Relaxed structures from a DFT study of interstitial O in amorphous In-Ga-Zn oxide (In:Ga:Zn = 1:4:1)

They can include metastable forms and reference structures, such as a clean host or a free molecule. Learned potentials proposed many of the starting structures, and made any amorphous part.

A periodic cell (Ga48In12O103Zn12), relaxed in r2SCAN:
175
Lattice="12.821 0 0 0 12.821 0 0 0 12.821" pbc="T T T"
O 6.079 4.939 0.107
O 10.869 1.601 0.195
Ga 4.456 1.323 0.321
O 11.851 11.397 0.288
O 6.295 1.851 0.53
O 10.487 8.968 0.499
In 3.643 11.213 0.458
Ga 12.675 1.638 0.65
O 8.806 3.762 0.577
O 1.467 4.919 0.587
O 0.3 7.814 0.554
In 4.551 6.304 0.723
O 10.668 6.223 0.82
Zn 7.734 7.308 0.825
O 2.835 7.455 0.832
Ga 6.945 3.552 0.932
O 7.725 9.273 1.104
O 3.642 2.931 1.158
O 1.655 10.412 1.166
Ga 7.394 0.515 1.399
O 3.751 0.17 1.626
O 0.628 0.287 1.613
Ga 11.563 7.754 1.577
Ga 9.562 5.07 1.728
Ga 9.366 9.745 1.735
O 5.978 7.434 1.799
Zn 10.002 2.254 1.887
Ga 1.47 8.669 1.852
Ga 0.079 11.294 1.897
O 12.762 3.01 1.986
O 4.608 10.123 2.037
Ga 0.593 4.747 2.208
Ga 6.203 9.244 2.157
O 8.318 6.228 2.429
O 8.311 1.647 2.496
O 12.462 9.278 2.509
Zn 2.267 0.731 2.674
O 6.658 3.827 2.736
O 9.341 11.318 2.665
O 6.499 12.357 2.651
O 4.286 5.467 2.79
O 12.439 6.246 2.768
O 10.335 3.951 2.907
Zn 3.519 3.608 2.983
Zn 6.295 5.705 3.022
O 10.987 1.145 3.145
O 10.053 8.548 3.099
Ga 12.447 2.121 3.577
O 1.769 4.473 3.583
O 1.754 7.929 3.597
O 11.989 11.465 3.623
Zn 5.142 0.564 3.697
Ga 7.761 11.516 3.716
O 6.897 9.853 3.82
Ga 4.138 10.276 3.82
O 1.825 11.806 3.758
Ga 7.548 2.628 3.854
O 2.256 10.428 3.866
O 3.636 1.86 3.964
In 3.325 6.722 4.142
Ga 11.311 9.687 4.068
Ga 10.446 12.504 4.094
In 8.778 7.162 4.244
O 1.085 1.269 4.261
O 4.452 8.56 4.435
Ga 12.216 6.714 4.508
O 6.648 6.575 4.697
O 6.424 1.596 4.818
Ga 10.314 4.195 4.76
O 10.479 6.093 4.801
O 4.556 11.777 4.771
O 8.747 12.58 4.85
O 12.017 3.203 5.028
O 8.595 3.524 5.058
Ga 0.554 12.413 5.091
O 12.165 8.402 5.171
In 1.254 9.265 5.314
Zn 1.1 4.299 5.394
In 6.277 8.672 5.539
Ga 2.813 1.557 5.609
O 10.427 10.437 5.569
O 11.621 0.276 5.702
O 8.312 8.366 5.81
O 2.694 5.788 5.907
O 0.079 5.979 6.157
O 0.334 10.911 6.212
Ga 6.194 5.765 6.321
O 1.844 0.185 6.434
Zn 5.746 2.435 6.398
O 5.104 4.295 6.355
O 2.284 3.148 6.454
Ga 11.514 2.037 6.574
Ga 4.878 12 6.574
O 4.346 1.044 6.733
O 10.457 4.293 6.699
O 2.469 8.353 6.707
In 8.324 0.41 6.847
O 5.149 9.938 6.917
O 6.682 12.032 6.899
O 9.752 1.888 6.972
O 7.802 5.303 6.968
O 5.391 7.269 7.035
Ga 11.331 11.493 6.973
Ga 8.742 3.52 7.065
In 9.797 8.996 7.072
Ga 3.47 4.494 7.193
Ga 11.321 5.776 7.259
Ga 1.557 6.803 7.277
O 7.276 2.363 7.639
Ga 4.113 8.495 7.551
O 12.641 2.629 7.848
O 9.695 11.99 7.843
O 10.042 6.982 7.862
Ga 1.295 12.419 8.072
O 11.32 9.955 8.187
O 12.304 12.627 8.246
Zn 1.711 2.584 8.367
O 2.563 5.696 8.401
O 0.422 7.831 8.428
O 8.297 9.647 8.413
Ga 8.607 5.917 8.496
In 6.407 10.768 8.595
O 4.465 11.844 8.642
O 3.671 3.286 8.726
Zn 4.278 1.053 8.754
O 12.158 5.308 8.801
O 1.549 10.747 8.831
Ga 0.115 9.569 8.937
O 8.796 4.134 9.016
O 2.247 0.805 9.208
O 3.812 8.778 9.318
Ga 7.268 2.983 9.465
Ga 12.096 3.613 9.469
Ga 9.251 11.255 9.515
O 7.624 6.882 9.694
O 7.579 12.062 9.724
Ga 11.551 0.481 9.777
O 5.675 1.803 9.895
Zn 12.47 6.825 9.937
O 11.048 2.207 9.993
O 1.075 3.554 10.01
Ga 8.044 8.646 9.988
In 3.253 10.803 10.035
Ga 2.113 5.065 10.076
O 6.141 4.375 10.168
O 6.399 9.424 10.269
Ga 4.548 3.31 10.398
O 10.365 12.225 10.636
Ga 4.892 8.556 10.834
O 9.347 9.728 10.76
O 12.554 9.878 10.825
O 8.073 2.117 10.887
O 1.312 6.491 10.899
O 10.99 7.465 10.932
O 0.106 0.239 10.992
Ga 1.882 0.974 11.09
O 10.904 4.574 11.213
Ga 6.713 5.797 11.235
In 6.858 0.405 11.262
O 3.402 4.581 11.361
O 3.53 1.976 11.529
Ga 10.937 9.207 11.545
In 9.819 2.878 11.574
O 5.328 7.011 11.632
O 2.213 11.923 11.642
O 3.915 9.806 11.743
Ga 10.172 6.104 11.841
Ga 0.346 11.389 11.783
O 8.326 6.368 12.102
O 5.108 12.565 12.221
O 1.166 2.201 12.354
Ga 2.499 3.464 12.64
Zn 10.226 12.495 12.578
Ga 1.485 6.637 12.68
O 8.309 12.66 12.819

A periodic cell (Ga48In12O103Zn12), relaxed in HSE06:
175
Lattice="12.821 0 0 0 12.821 0 0 0 12.821" pbc="T T T"
O 8.304 12.682 0.009
O 6.067 4.963 0.129
O 10.87 1.611 0.196
Ga 4.454 1.319 0.314
O 11.864 11.408 0.271
In 3.643 11.21 0.446
O 6.284 1.872 0.546
O 10.5 8.985 0.495
O 8.788 3.775 0.586
O 1.465 4.905 0.589
O 0.311 7.795 0.556
Ga 12.676 1.639 0.654
In 4.561 6.333 0.738
O 10.64 6.247 0.84
Zn 7.733 7.311 0.842
O 2.837 7.442 0.81
Ga 6.933 3.57 0.944
O 7.735 9.275 1.115
O 3.636 2.927 1.152
O 1.668 10.41 1.194
Ga 7.383 0.542 1.4
O 3.714 0.161 1.577
O 0.61 0.289 1.632
Ga 11.571 7.758 1.567
Ga 9.549 5.074 1.736
Ga 9.377 9.739 1.74
O 5.976 7.453 1.808
Ga 1.472 8.662 1.842
Zn 10.005 2.256 1.899
Ga 0.076 11.289 1.876
O 12.745 3.005 1.988
O 4.622 10.14 2.035
Ga 0.592 4.735 2.208
Ga 6.212 9.258 2.156
O 8.314 6.234 2.446
O 8.305 1.666 2.499
O 12.46 9.265 2.494
Zn 2.268 0.709 2.678
O 6.651 3.84 2.746
O 9.348 11.311 2.665
O 6.508 12.383 2.66
O 4.277 5.492 2.803
O 12.456 6.239 2.774
O 10.328 3.959 2.908
Zn 3.515 3.611 2.974
Zn 6.288 5.718 3.037
O 10.056 8.55 3.103
O 10.984 1.138 3.153
Ga 12.448 2.107 3.576
O 1.759 4.437 3.576
O 1.791 7.957 3.583
O 11.997 11.448 3.609
Zn 5.168 0.576 3.748
Ga 7.767 11.518 3.702
O 6.889 9.868 3.819
Ga 4.159 10.287 3.818
O 1.863 11.814 3.818
Ga 7.549 2.648 3.856
O 2.284 10.468 3.903
O 3.634 1.845 3.965
Ga 11.323 9.678 4.063
Ga 10.454 12.486 4.086
In 3.34 6.75 4.152
In 8.784 7.167 4.246
O 1.081 1.267 4.271
O 4.463 8.575 4.444
Ga 12.208 6.708 4.506
O 6.657 6.584 4.709
O 6.439 1.623 4.837
Ga 10.312 4.194 4.76
O 10.475 6.094 4.793
O 4.591 11.771 4.786
O 8.758 12.554 4.852
O 12.001 3.189 5.022
O 8.596 3.534 5.06
O 12.201 8.401 5.144
Ga 0.56 12.417 5.107
In 1.27 9.271 5.3
Zn 1.111 4.306 5.388
In 6.283 8.676 5.538
Ga 2.809 1.554 5.609
O 10.444 10.418 5.569
O 11.621 0.26 5.697
O 8.313 8.383 5.79
O 2.69 5.801 5.894
O 0.072 5.978 6.158
O 0.344 10.905 6.204
Ga 6.193 5.774 6.327
Zn 5.749 2.443 6.422
O 5.101 4.309 6.367
O 1.829 0.204 6.454
O 2.291 3.151 6.45
Ga 11.509 2.023 6.551
Ga 4.892 12.003 6.586
O 4.343 1.04 6.736
O 10.452 4.296 6.692
O 2.465 8.358 6.706
In 8.341 0.403 6.835
O 5.171 9.942 6.922
O 6.685 12.063 6.941
O 9.749 1.886 6.954
O 7.79 5.302 6.978
O 5.386 7.28 7.024
Ga 11.334 11.477 6.968
Ga 8.742 3.521 7.066
In 9.781 9.002 7.071
Ga 3.466 4.498 7.188
Ga 11.314 5.774 7.257
Ga 1.553 6.809 7.273
Ga 4.117 8.508 7.543
O 7.286 2.365 7.648
O 12.638 2.599 7.829
O 10.032 6.984 7.838
O 9.694 11.98 7.841
Ga 1.283 12.416 8.082
O 11.323 9.938 8.166
O 12.295 12.614 8.246
Zn 1.721 2.57 8.354
O 2.546 5.687 8.387
O 0.423 7.817 8.44
O 8.288 9.649 8.403
Ga 8.608 5.916 8.494
In 6.409 10.776 8.606
O 4.46 11.827 8.647
O 3.674 3.294 8.723
Zn 4.28 1.037 8.763
O 12.115 5.29 8.807
O 1.536 10.743 8.834
Ga 0.108 9.556 8.929
O 8.793 4.135 9.006
O 2.247 0.796 9.209
O 3.812 8.779 9.31
Ga 12.106 3.582 9.422
Ga 7.274 2.985 9.47
Ga 9.249 11.257 9.516
O 7.641 6.88 9.698
Ga 11.543 0.487 9.767
O 7.577 12.039 9.754
O 5.678 1.804 9.895
Zn 12.464 6.796 9.947
O 11.047 2.212 9.996
O 1.07 3.544 9.982
Ga 8.038 8.646 9.971
In 3.24 10.789 10.023
Ga 2.114 5.047 10.063
O 6.148 4.365 10.195
O 6.394 9.412 10.248
Ga 4.549 3.303 10.391
O 10.365 12.229 10.628
O 9.351 9.717 10.734
Ga 4.889 8.558 10.825
O 12.538 9.873 10.812
O 8.082 2.114 10.885
O 1.308 6.458 10.901
O 10.987 7.452 10.945
O 0.107 0.239 10.966
Ga 1.885 0.962 11.09
Ga 6.703 5.802 11.247
In 6.868 0.408 11.266
O 3.39 4.555 11.345
O 10.867 4.581 11.25
O 3.529 1.961 11.525
Ga 10.928 9.194 11.534
In 9.818 2.884 11.578
O 5.32 7.018 11.63
O 2.198 11.905 11.626
O 3.927 9.824 11.726
Ga 0.327 11.393 11.746
Ga 10.15 6.11 11.861
O 8.308 6.38 12.109
O 5.135 12.573 12.228
O 1.166 2.187 12.352
Ga 2.498 3.453 12.636
Zn 10.223 12.514 12.568
Ga 1.488 6.615 12.676

A periodic cell (Ga48In12O103Zn12, charge -1, net moment 1 μB), relaxed in r2SCAN:
175
Lattice="12.821 0 0 0 12.821 0 0 0 12.821" pbc="T T T"
O 6.041 4.958 0.137
O 10.831 1.566 0.159
O 11.804 11.334 0.242
Ga 4.445 1.284 0.338
Ga 12.651 1.587 0.544
O 6.242 1.895 0.54
O 0.269 7.776 0.486
O 10.394 8.883 0.525
In 3.62 11.203 0.451
O 8.766 3.776 0.558
O 1.419 4.882 0.613
In 4.522 6.337 0.705
O 10.667 6.169 0.839
O 2.782 7.422 0.779
Ga 6.929 3.575 0.948
Zn 7.682 7.362 0.85
O 7.662 9.316 1.148
O 1.678 10.389 1.233
Ga 7.378 0.547 1.349
O 3.406 2.766 1.279
O 0.685 0.218 1.416
Ga 11.554 7.703 1.553
O 3.785 0.13 1.692
Ga 9.517 5.053 1.733
O 5.913 7.483 1.823
Ga 1.464 8.622 1.768
Ga 9.328 9.702 1.789
Ga 0.076 11.267 1.81
Zn 10.012 2.21 1.883
O 12.707 2.926 1.932
O 4.502 10.145 2.083
Ga 0.523 4.673 2.214
Ga 6.12 9.302 2.218
Zn 2.277 1.002 2.431
O 8.283 6.233 2.429
O 12.405 9.232 2.429
O 8.272 1.703 2.451
O 6.528 12.361 2.597
O 6.604 3.853 2.747
O 9.408 11.289 2.699
O 4.22 5.522 2.806
O 12.5 6.263 2.772
O 10.335 3.929 2.881
Zn 3.48 3.684 3.045
Zn 6.253 5.734 3.008
O 10.958 1.026 3.095
O 10.031 8.53 3.148
Ga 12.417 2.013 3.531
O 1.849 8.101 3.535
Zn 5.145 0.605 3.642
O 1.66 4.335 3.595
O 12.188 11.445 3.612
Ga 7.769 11.533 3.683
Ga 7.531 2.655 3.843
O 6.969 9.847 3.808
Ga 3.839 10.457 3.799
O 1.092 1.071 3.962
O 3.66 1.943 4.003
Ga 11.372 9.658 4.014
Ga 10.48 12.409 4.147
In 3.391 6.882 4.176
O 2.089 11 4.155
In 8.749 7.157 4.261
Ga 12.219 6.739 4.508
O 4.372 8.765 4.482
Ga 10.337 4.182 4.735
O 10.485 6.1 4.73
O 6.587 6.636 4.674
O 4.7 11.815 4.688
O 6.422 1.617 4.812
Ga 0.71 12.323 4.949
O 8.729 12.561 4.856
O 12.007 3.114 4.978
O 8.587 3.567 5.023
O 12.281 8.444 5.142
In 1.355 9.4 5.255
Zn 1.055 4.306 5.418
In 6.253 8.742 5.515
O 10.527 10.495 5.491
O 11.647 0.239 5.63
Ga 2.888 1.654 5.648
O 2.661 5.866 5.842
O 8.296 8.387 5.814
O 0.051 5.989 6.159
O 1.646 0.491 6.324
Ga 6.163 5.806 6.311
Zn 5.743 2.466 6.4
O 5.081 4.33 6.381
O 0.452 11.009 6.354
Ga 11.538 1.937 6.534
O 2.299 3.234 6.486
Ga 4.772 12.023 6.498
O 10.444 4.341 6.647
O 2.439 8.431 6.724
In 8.285 0.427 6.831
O 4.333 1.137 6.799
O 9.752 1.894 6.902
O 7.786 5.352 6.927
Ga 8.758 3.541 7.03
O 5.292 7.28 6.967
In 9.783 9.069 7.028
O 5.304 9.923 6.994
Ga 11.406 11.561 6.971
O 6.534 12.203 7.028
Ga 3.443 4.604 7.197
Ga 1.514 6.886 7.248
Ga 11.298 5.807 7.26
Ga 4.104 8.585 7.541
O 3.255 11.466 7.461
O 7.288 2.408 7.616
O 12.614 2.705 7.754
O 10.019 7.035 7.811
O 9.7 12.001 7.772
Ga 1.448 12.228 7.854
O 11.275 10.003 8.174
O 12.395 12.706 8.179
Zn 1.67 2.503 8.312
O 2.513 5.799 8.36
O 0.332 7.816 8.43
O 8.316 9.683 8.421
Ga 8.6 5.954 8.457
In 6.408 10.808 8.633
Zn 4.252 0.952 8.807
O 12.036 5.307 8.828
O 3.564 3.533 8.86
O 8.792 4.167 8.971
Ga 0.012 9.527 8.989
O 1.317 10.792 9.102
O 2.254 0.792 9.171
O 4.618 11.863 9.242
O 3.803 8.764 9.325
Ga 7.266 3.018 9.437
Ga 12.083 3.587 9.393
Ga 9.296 11.24 9.46
Ga 11.605 0.481 9.707
O 7.639 6.891 9.694
O 7.647 12.081 9.716
O 5.648 1.84 9.853
O 11.035 2.193 9.945
O 1.045 3.524 9.941
Ga 2.196 4.956 9.992
Zn 12.48 6.766 9.979
Ga 8.051 8.658 9.988
In 3.121 10.703 10.077
O 6.154 4.386 10.203
O 6.418 9.43 10.299
Ga 4.556 3.316 10.437
O 10.424 12.202 10.567
Ga 4.9 8.578 10.836
O 9.344 9.73 10.769
O 8.045 2.122 10.853
O 1.331 6.37 10.861
O 10.966 7.425 10.946
O 12.481 9.805 10.878
O 0.075 0.268 11.015
Ga 1.879 0.954 11.041
In 6.827 0.399 11.208
O 10.856 4.552 11.25
Ga 6.713 5.816 11.252
O 3.398 4.563 11.444
In 9.804 2.845 11.546
O 3.545 1.953 11.567
O 5.328 7.023 11.628
Ga 10.887 9.157 11.595
Ga 0.286 11.385 11.699
O 2.171 11.914 11.682
O 3.867 9.741 11.793
Ga 10.132 6.08 11.862
O 8.295 6.406 12.137
O 1.133 2.215 12.27
O 5.155 12.547 12.293
Zn 10.203 12.466 12.505
Ga 1.446 6.561 12.636
Ga 2.453 3.441 12.661
O 8.3 12.705 12.772

A periodic cell (Ga48In12O103Zn12, charge -1, net moment 1 μB), relaxed in HSE06:
175
Lattice="12.821 0 0 0 12.821 0 0 0 12.821" pbc="T T T"
O 10.831 1.585 0.157
O 6.025 4.982 0.159
O 11.819 11.353 0.243
Ga 4.446 1.275 0.328
In 3.622 11.2 0.448
Ga 12.65 1.604 0.543
O 0.279 7.758 0.496
O 10.41 8.91 0.52
O 6.227 1.914 0.56
O 8.744 3.794 0.564
O 1.421 4.874 0.62
In 4.532 6.373 0.724
O 2.783 7.417 0.767
O 10.635 6.199 0.856
Zn 7.682 7.369 0.868
Ga 6.914 3.594 0.959
O 7.672 9.323 1.165
O 1.679 10.391 1.24
O 3.389 2.755 1.282
O 0.68 0.238 1.417
Ga 7.369 0.57 1.352
Ga 11.556 7.711 1.546
O 3.766 0.121 1.656
Ga 9.501 5.059 1.737
O 5.913 7.504 1.833
Ga 1.457 8.624 1.769
Ga 9.34 9.703 1.792
Ga 0.088 11.287 1.804
Zn 10.013 2.214 1.894
O 12.694 2.929 1.937
O 4.512 10.159 2.085
Ga 0.523 4.669 2.217
Ga 6.128 9.319 2.223
Zn 2.284 1.018 2.424
O 8.28 6.243 2.446
O 12.407 9.22 2.426
O 8.267 1.722 2.451
O 6.541 12.381 2.608
O 9.414 11.282 2.709
O 6.601 3.869 2.757
O 4.218 5.547 2.823
O 12.502 6.25 2.78
O 10.321 3.938 2.881
Zn 3.482 3.691 3.038
Zn 6.251 5.749 3.025
O 10.959 1.017 3.095
O 10.037 8.533 3.146
Ga 12.418 2 3.529
O 1.867 8.111 3.529
O 1.658 4.315 3.589
O 12.196 11.437 3.604
Zn 5.16 0.611 3.671
Ga 7.776 11.536 3.679
Ga 7.532 2.672 3.844
O 6.958 9.863 3.815
Ga 3.85 10.457 3.803
O 1.089 1.058 3.959
O 3.655 1.936 4.005
Ga 11.382 9.656 4.008
Ga 10.486 12.4 4.147
In 3.391 6.899 4.185
O 2.102 10.989 4.17
In 8.76 7.166 4.263
Ga 12.21 6.739 4.507
O 4.381 8.766 4.484
Ga 10.332 4.18 4.732
O 10.481 6.1 4.733
O 6.603 6.643 4.691
O 4.701 11.816 4.696
O 6.425 1.642 4.816
Ga 0.718 12.318 4.949
O 8.737 12.549 4.86
O 11.986 3.102 4.966
O 8.588 3.569 5.027
O 12.301 8.445 5.123
In 1.36 9.399 5.253
Zn 1.09 4.334 5.415
In 6.259 8.742 5.514
O 10.539 10.486 5.489
O 11.645 0.229 5.629
Ga 2.894 1.648 5.652
O 2.657 5.87 5.835
O 8.302 8.405 5.795
O 0.046 5.996 6.161
O 1.653 0.485 6.325
Ga 6.164 5.814 6.319
O 0.458 11.008 6.344
Zn 5.75 2.472 6.415
O 5.08 4.342 6.395
Ga 11.523 1.936 6.505
O 2.31 3.232 6.486
Ga 4.792 12.029 6.501
O 10.44 4.337 6.641
O 2.439 8.427 6.718
In 8.3 0.414 6.825
O 4.339 1.135 6.801
O 9.744 1.889 6.893
O 7.776 5.346 6.94
Ga 8.755 3.537 7.032
O 5.29 7.288 6.96
In 9.772 9.075 7.027
O 5.318 9.92 6.991
Ga 11.409 11.55 6.967
O 6.546 12.21 7.041
Ga 3.444 4.605 7.201
Ga 11.29 5.802 7.254
Ga 1.51 6.892 7.255
O 3.259 11.459 7.434
Ga 4.107 8.594 7.535
O 7.293 2.405 7.627
O 12.607 2.67 7.735
O 10.011 7.032 7.79
O 9.702 11.993 7.777
Ga 1.439 12.224 7.853
O 11.286 9.984 8.146
O 12.392 12.681 8.186
Zn 1.673 2.489 8.297
O 2.502 5.791 8.352
O 0.338 7.808 8.448
O 8.31 9.687 8.411
Ga 8.602 5.949 8.457
In 6.404 10.81 8.633
Zn 4.259 0.935 8.816
O 11.996 5.289 8.83
O 3.568 3.548 8.866
O 8.786 4.164 8.964
Ga 0.011 9.524 8.985
O 1.334 10.771 9.082
O 2.255 0.784 9.169
O 4.594 11.835 9.192
Ga 12.092 3.562 9.347
O 3.805 8.767 9.319
Ga 7.269 3.018 9.444
Ga 9.287 11.245 9.465
Ga 11.602 0.481 9.703
O 7.656 6.889 9.697
O 7.636 12.06 9.735
O 5.647 1.841 9.86
O 1.042 3.517 9.906
O 11.043 2.196 9.951
Ga 2.2 4.937 9.983
Zn 12.475 6.736 9.985
Ga 8.046 8.658 9.969
In 3.119 10.699 10.075
O 6.162 4.375 10.233
O 6.413 9.42 10.277
Ga 4.556 3.311 10.437
O 10.417 12.21 10.564
O 9.349 9.72 10.744
O 8.055 2.115 10.85
Ga 4.898 8.581 10.827
O 1.327 6.337 10.868
O 12.47 9.816 10.867
O 0.079 0.262 10.999
Ga 1.878 0.945 11.039
O 10.969 7.417 10.96
In 6.843 0.397 11.214
O 10.816 4.564 11.284
Ga 6.7 5.822 11.267
O 3.387 4.535 11.436
In 9.802 2.853 11.543
O 3.54 1.935 11.569
O 5.318 7.031 11.63
Ga 10.882 9.152 11.581
Ga 0.28 11.388 11.694
O 2.164 11.902 11.672
O 3.88 9.759 11.781
Ga 10.109 6.094 11.879
O 8.275 6.422 12.143
O 1.125 2.217 12.255
O 5.181 12.553 12.293
Zn 10.206 12.489 12.501
Ga 1.451 6.547 12.637
Ga 2.448 3.432 12.663
O 8.298 12.723 12.784

A periodic cell (Ga48In12O103Zn12, charge -2), relaxed in r2SCAN:
175
Lattice="12.821 0 0 0 12.821 0 0 0 12.821" pbc="T T T"
O 10.804 1.548 0.135
O 6.075 5.022 0.168
O 11.808 11.318 0.201
Ga 4.435 1.315 0.415
In 3.635 11.224 0.432
Ga 12.625 1.59 0.501
O 8.766 3.785 0.544
O 0.267 7.767 0.477
O 10.387 8.866 0.531
O 6.187 1.986 0.573
O 1.406 4.896 0.632
In 4.52 6.357 0.69
O 10.683 6.143 0.834
O 2.782 7.439 0.757
Zn 7.678 7.363 0.849
Ga 6.938 3.611 0.966
Ga 7.249 0.509 1.236
O 7.659 9.319 1.15
O 1.663 10.402 1.199
O 3.337 2.762 1.337
O 0.653 0.232 1.388
Ga 11.555 7.686 1.551
O 3.74 0.136 1.74
Ga 9.521 5.042 1.733
Ga 1.461 8.638 1.745
O 5.906 7.496 1.831
Ga 9.326 9.697 1.793
Ga 0.061 11.282 1.776
Zn 9.944 2.161 1.852
O 12.675 2.927 1.911
O 4.487 10.143 2.075
Ga 0.499 4.664 2.22
Ga 6.116 9.319 2.218
Zn 2.229 1.043 2.414
O 8.199 1.653 2.383
O 8.297 6.245 2.417
O 12.407 9.216 2.418
O 6.491 12.357 2.589
O 9.4 11.283 2.705
O 6.65 3.888 2.77
O 4.206 5.527 2.808
O 12.487 6.26 2.775
O 10.301 3.89 2.88
Zn 6.244 5.75 3.003
O 10.906 1.021 3.095
Zn 3.447 3.701 3.092
O 10.034 8.522 3.147
Ga 12.366 2.01 3.507
O 1.864 8.117 3.509
O 1.615 4.328 3.619
O 12.18 11.442 3.585
Zn 5.104 0.597 3.651
Ga 7.752 11.568 3.662
Ga 7.531 2.609 3.815
O 6.961 9.867 3.806
Ga 3.832 10.475 3.788
O 1.046 1.079 3.93
O 3.638 1.969 4.041
Ga 11.385 9.649 3.996
O 2.073 11.007 4.124
Ga 10.465 12.39 4.149
In 3.398 6.902 4.175
In 8.746 7.155 4.257
Ga 12.203 6.721 4.513
O 4.37 8.786 4.489
Ga 10.318 4.152 4.734
O 10.471 6.075 4.718
O 6.583 6.646 4.672
O 4.664 11.818 4.719
O 6.385 1.62 4.79
Ga 0.713 12.336 4.923
O 8.714 12.559 4.868
O 11.986 3.096 4.98
O 8.592 3.487 5.028
O 12.291 8.431 5.131
In 1.361 9.404 5.228
Zn 1.012 4.257 5.444
In 6.259 8.762 5.515
O 10.549 10.483 5.472
O 11.649 0.226 5.613
Ga 2.906 1.666 5.694
O 2.657 5.88 5.827
O 8.302 8.395 5.803
O 0.037 5.975 6.161
O 1.638 0.504 6.303
Ga 6.155 5.806 6.304
O 0.465 11.008 6.333
Zn 5.742 2.446 6.402
O 5.073 4.329 6.407
O 2.301 3.249 6.529
Ga 4.705 11.967 6.545
Ga 11.544 1.901 6.553
O 10.424 4.331 6.645
O 2.435 8.445 6.709
O 4.329 1.139 6.835
In 8.28 0.389 6.874
O 9.761 1.859 6.946
O 7.782 5.337 6.903
Ga 8.757 3.502 7.033
O 5.287 7.288 6.951
In 9.798 9.076 7.016
O 5.315 9.932 7.008
Ga 11.443 11.551 6.957
O 6.49 12.216 7.043
Ga 3.434 4.64 7.206
Ga 1.503 6.902 7.226
Ga 11.286 5.791 7.263
Ga 4.101 8.598 7.53
O 7.285 2.39 7.616
O 3.272 11.467 7.614
O 12.614 2.728 7.743
O 9.732 11.945 7.719
O 10.009 7.029 7.791
Ga 1.504 12.175 7.803
O 12.429 12.724 8.149
O 11.306 9.995 8.175
Zn 1.664 2.485 8.334
O 2.498 5.844 8.348
Ga 8.592 5.939 8.435
O 0.335 7.823 8.424
O 8.332 9.661 8.411
In 6.433 10.835 8.664
Zn 4.302 0.818 8.826
O 12.002 5.308 8.841
O 3.539 3.658 8.94
O 8.776 4.154 8.964
Ga 0.047 9.532 9.011
O 2.299 0.816 9.195
O 1.308 10.831 9.169
O 3.841 8.814 9.308
Ga 7.249 3.008 9.446
Ga 12.076 3.588 9.406
Ga 9.373 11.2 9.426
O 7.776 12.116 9.629
Ga 11.657 0.469 9.699
O 7.642 6.881 9.675
O 4.976 12.002 9.705
O 5.627 1.887 9.825
O 11.046 2.17 9.939
O 1.037 3.536 9.94
In 3.257 10.845 9.928
Ga 2.243 4.934 9.975
Zn 12.514 6.761 9.974
Ga 8.076 8.643 9.981
O 6.166 4.394 10.242
O 6.465 9.431 10.322
Ga 4.564 3.32 10.475
O 10.499 12.153 10.539
O 9.389 9.703 10.75
O 8.005 2.066 10.839
Ga 4.907 8.629 10.839
O 1.359 6.347 10.853
O 12.515 9.772 10.895
O 0.101 0.276 11.031
O 11.004 7.402 10.966
In 6.709 0.284 11.076
Ga 1.909 0.961 11.056
O 10.827 4.513 11.241
Ga 6.72 5.847 11.249
In 9.76 2.806 11.514
O 3.408 4.563 11.504
O 3.577 1.938 11.618
O 5.326 7.054 11.616
Ga 10.919 9.143 11.61
O 3.871 9.815 11.737
Ga 0.34 11.373 11.673
O 2.221 11.948 11.671
Ga 10.142 6.059 11.856
O 8.311 6.441 12.12
O 1.132 2.235 12.263
Zn 10.166 12.444 12.458
Ga 1.45 6.56 12.625
O 5.312 12.568 12.553
Ga 2.438 3.455 12.693
O 8.262 12.683 12.706
